Relaxed surfaces of CTc2Ru3 (P-6m2)

Miller indices refer to the conventional cell with roughly a = 2.8 Å, c = 11.3 Å. A slab's termination, or an adsorbate's site, needn't be the most stable one. Unless it was free, the lattice is the bulk crystal's, which may come from another functional.

A (0001) slab (1 C, 3 Ru and 2 Tc atoms), relaxed in r2SCAN with the first 2 atoms held:
6
Lattice="2.7697 0 0 -1.3849 2.3986 0 0 0 23.5377" pbc="T T F"
Tc 0 0 11.455
C 0 1.599 12.834
Ru 0 0 7.303
Ru 0 1.599 9.343
Tc 0 0 14.213
Ru 0 1.599 16.231

A (10-10) slab (5 C, 15 Ru and 10 Tc atoms), relaxed in r2SCAN with the first 12 atoms held:
30
Lattice="2.7697 0 0 0 11.2278 0 0 0 24.8341" pbc="T T F"
C 0 0 10.418
Ru 0 3.484 10.418
Ru 0 7.744 10.418
Tc 0 1.379 12.017
Ru 0 5.614 12.017
Tc 0 9.849 12.017
C 1.385 0 12.817
Ru 1.385 3.484 12.817
Ru 1.385 7.744 12.817
Tc 1.385 1.379 14.416
Ru 1.385 5.614 14.416
Tc 1.385 9.849 14.416
Tc 0 1.454 7.265
Tc 0 9.774 7.265
Ru 0 5.614 7.452
C 1.385 0 7.807
Ru 1.385 3.493 8.098
Ru 1.385 7.735 8.098
Tc 1.385 1.356 9.564
Tc 1.385 9.872 9.564
Ru 1.385 5.614 9.682
C 0 0 15.233
Ru 0 3.464 15.205
Ru 0 7.764 15.205
Ru 0 5.614 16.679
Tc 0 1.344 16.878
Tc 0 9.883 16.878
Ru 1.385 3.543 17.425
Ru 1.385 7.685 17.425
C 1.385 0 17.538

A (10-11) slab (5 C, 15 Ru and 10 Tc atoms), relaxed in r2SCAN with the first 12 atoms held:
30
Lattice="2.7697 0 0 1.3849 11.4811 0 0 0 25.6206" pbc="T T F"
C 2.77 10.312 10.636
Ru 2.77 4.488 11.027
Ru 1.385 2.238 11.364
Tc 2.77 8.629 11.911
Ru 1.385 6.404 12.254
Tc 2.77 11.326 12.488
C 1.385 9.811 12.981
Ru 1.385 3.987 13.372
Ru 2.77 1.737 13.709
Tc 1.385 8.128 14.257
Ru 2.77 5.903 14.599
Tc 1.385 10.825 14.833
Tc 2.77 9.522 7.276
Ru 1.385 7.353 7.722
Tc 1.385 0.899 7.858
C 1.385 10.861 8.013
Ru 1.385 4.933 8.833
Ru 2.77 2.745 9.075
Tc 1.385 9.134 9.509
Ru 2.77 6.925 9.941
Tc 2.77 0.323 10.074
C 2.77 9.305 15.348
Ru 2.77 3.498 15.651
Ru 1.385 1.258 16.037
Tc 2.77 7.645 16.674
Ru 1.385 5.385 16.818
Tc 2.77 10.283 17.237
C 1.385 8.84 17.593
Ru 1.385 3.041 17.85
Ru 2.77 0.867 18.203

A (10-12) slab (5 C, 15 Ru and 10 Tc atoms), relaxed in r2SCAN with the first 10 atoms held:
30
Lattice="2.7697 0 0 0 12.2097 0 0 0 24.6317" pbc="T T F"
Tc 1.385 10.65 10.601
C 0 9.068 10.795
Ru 1.385 4.922 11.631
Tc 0 7.172 11.723
Ru 0 0.062 12.163
Ru 1.385 2.335 12.265
Tc 0 9.708 12.807
C 1.385 8.126 13
Ru 0 3.98 13.837
Tc 1.385 6.229 13.929
Ru 1.385 6.724 7.389
Tc 0 8.956 7.351
Ru 0 1.926 7.938
Ru 1.385 4.116 8.013
C 1.385 10.075 8.378
Tc 0 11.607 8.392
Ru 0 5.874 9.464
Tc 1.385 8.134 9.475
Ru 1.385 0.985 9.975
Ru 0 3.249 10.084
Ru 0 1.394 14.445
Ru 1.385 11.338 14.358
Tc 1.385 8.77 15.017
C 0 7.204 15.235
Ru 1.385 3.058 15.932
Tc 0 5.241 16.182
Ru 1.385 0.488 16.484
Ru 0 10.44 16.462
Tc 0 7.728 17.194
C 1.385 6.316 17.333
